Relaxed point defects in Ir3Li4Al5 (Imm2)

Each is one defect in a periodic cell, named by the atoms that it adds and removes. Nearby atoms may have rearranged, and its site needn't be the most stable one. Unless it was free, the lattice is the bulk crystal's, which may come from another functional.

One interstitial H atom (Al25HIr15Li20), relaxed in r2SCAN with the lattice free:
61
Lattice="-6.3636 -6.3546 3.0132 12.7516 -0.0167 -6.0102 8.4984 -0.0237 6.0045" pbc="T T T"
Li 8.505 -4.31 -3.04
Ir 10.632 -2.203 -3.038
Ir 6.384 -6.351 -2.901
Al 8.514 -6.353 -1.459
Al 10.624 -4.252 -1.472
Al 6.392 -4.236 -1.472
Al 8.506 -2.157 -1.504
Al 4.262 -2.1 -1.514
Al 12.745 -2.133 -1.498
Li 10.748 -0.076 -1.536
Al 4.262 -6.359 -1.45
Li 2.124 -1.978 -0.083
Ir 4.267 -4.152 -0.048
Ir 8.507 -4.193 -0.004
Ir 12.737 -4.192 -0.005
Li 10.617 -2.08 -0.006
Li 14.871 -2.068 -0.013
Li 6.38 -2.046 -0.02
Li 6.42 -6.359 0.085
Li 10.623 -6.372 0.102
Li 2.169 -6.336 0.144
Ir 8.497 -0.028 0.119
Al 2.071 -4.078 1.418
Li 8.514 -6.364 1.519
Li 12.762 -6.375 1.503
Li 0.003 -6.346 1.502
Al 10.619 -4.254 1.517
Al 14.87 -4.258 1.501
Al -2.129 -4.237 1.49
Al 6.369 -4.241 1.506
Al -0.007 -2.093 1.52
Al 4.236 -2.115 1.528
Al 8.476 -2.126 1.549
Al 12.75 -2.127 1.539
Al 17.004 -2.134 1.533
H 2.899 -5.64 1.856
Li 4.199 -4.343 2.942
Li -0.006 -4.301 2.979
Li 8.489 -4.309 2.997
Li 12.752 -4.318 2.989
Ir 2.112 -2.16 2.991
Ir 6.344 -2.195 3.006
Ir 10.621 -2.195 2.986
Ir 14.888 -2.2 2.98
Ir -2.125 -6.35 3.106
Ir 6.402 -6.37 3.117
Ir 10.635 -6.377 3.108
Al 6.346 -4.26 4.533
Al 10.623 -4.256 4.538
Al 2.1 -4.224 4.545
Al 4.228 -2.128 4.502
Al 8.485 -2.117 4.492
Al -0.014 -6.363 4.573
Al 4.276 -6.373 4.566
Al 8.528 -6.37 4.569
Ir 4.23 -4.182 5.983
Ir 8.485 -4.179 5.971
Li 6.363 -2.07 5.977
Li 2.126 -6.355 6.083
Li 6.399 -6.369 6.096
Li 4.257 -6.348 7.485
